Relaxed structures: Fm-3m Au(100) on R-3m NaYS2(10-14)

4 cells of Au(100) on 1 of NaYS2(10-14), with [001] along [1-210]; the film is strained by −2.8% and −3.7% in the plane and +5.0% along its normal. The learned potential PET-MAD placed the film on the substrate, for up to three pairs of terminations. DFT then relaxed up to 6 Å on each side of the interface, with the rest of the substrate held and the rest of the film rigid, and the same atoms of each slab alone.

The interface (Au24Na7S14Y7), relaxed in r2SCAN+rVV10:
52
Lattice="3.9587 0 0 0 7.9919 0 0 0 44.8" pbc="T T F"
S 1.982 6.346 7.106
Na 0.003 4.247 7.227
S 1.98 2.053 7.304
Y 0.002 0.126 7.39
S 0 0.292 10.03
Y 1.979 2.21 10.035
Na 1.978 6.169 10.024
S 3.958 4.085 10.125
S 1.979 2.248 12.796
Na 0 0.148 12.867
Y 0 4.144 12.867
S 1.979 6.041 12.937
S 0 4.208 15.608
S 0 0.01 15.749
Na 1.979 2.109 15.679
Y 1.979 6.105 15.679
S 1.979 6.169 18.42
Y 0 0.074 18.491
Na 0 4.07 18.491
S 1.979 1.971 18.562
S 0.02 0.115 21.219
Y 2.001 2.009 21.308
Na 2.004 6.003 21.296
S 0.026 3.903 21.395
S 2.018 2.055 24.034
Y 0.032 3.989 24.121
Na 0.023 7.947 24.068
S 2.023 5.838 24.182
Au 2.278 5.449 26.729
Au 2.276 1.441 26.8
Au 0.297 3.411 26.987
Au 0.299 7.466 26.973
Au 0.297 5.44 29.012
Au 2.282 7.428 29.045
Au 0.302 1.443 29.077
Au 2.279 3.459 29.076
Au 2.286 1.44 31.223
Au 2.284 5.447 31.215
Au 0.308 3.447 31.259
Au 0.309 7.429 31.251
Au 0.31 1.442 33.408
Au 2.29 3.44 33.408
Au 0.31 5.438 33.408
Au 2.29 7.436 33.408
Au 2.285 1.436 35.58
Au 0.306 3.434 35.58
Au 2.285 5.432 35.58
Au 0.306 7.43 35.58
Au 0.306 1.437 37.751
Au 2.286 3.434 37.751
Au 0.306 5.432 37.751
Au 2.286 7.43 37.751

The strained slab of Fm-3m Au(100) alone (Au24), relaxed in r2SCAN+rVV10:
24
Lattice="3.9587 0 0 0 7.9919 0 0 0 24" pbc="T T F"
Au 2.313 1.425 6.585
Au 0.333 3.423 6.586
Au 2.313 5.421 6.585
Au 0.333 7.419 6.585
Au 0.334 1.425 8.726
Au 2.313 3.423 8.726
Au 0.334 5.421 8.726
Au 2.313 7.419 8.726
Au 2.315 1.425 10.912
Au 0.335 3.423 10.912
Au 2.315 5.421 10.911
Au 0.335 7.419 10.911
Au 0.336 1.424 13.075
Au 2.315 3.422 13.075
Au 0.336 5.42 13.075
Au 2.315 7.418 13.075
Au 2.31 1.418 15.247
Au 0.331 3.416 15.247
Au 2.31 5.414 15.247
Au 0.331 7.412 15.247
Au 0.332 1.419 17.419
Au 2.311 3.417 17.419
Au 0.332 5.415 17.419
Au 2.311 7.413 17.419
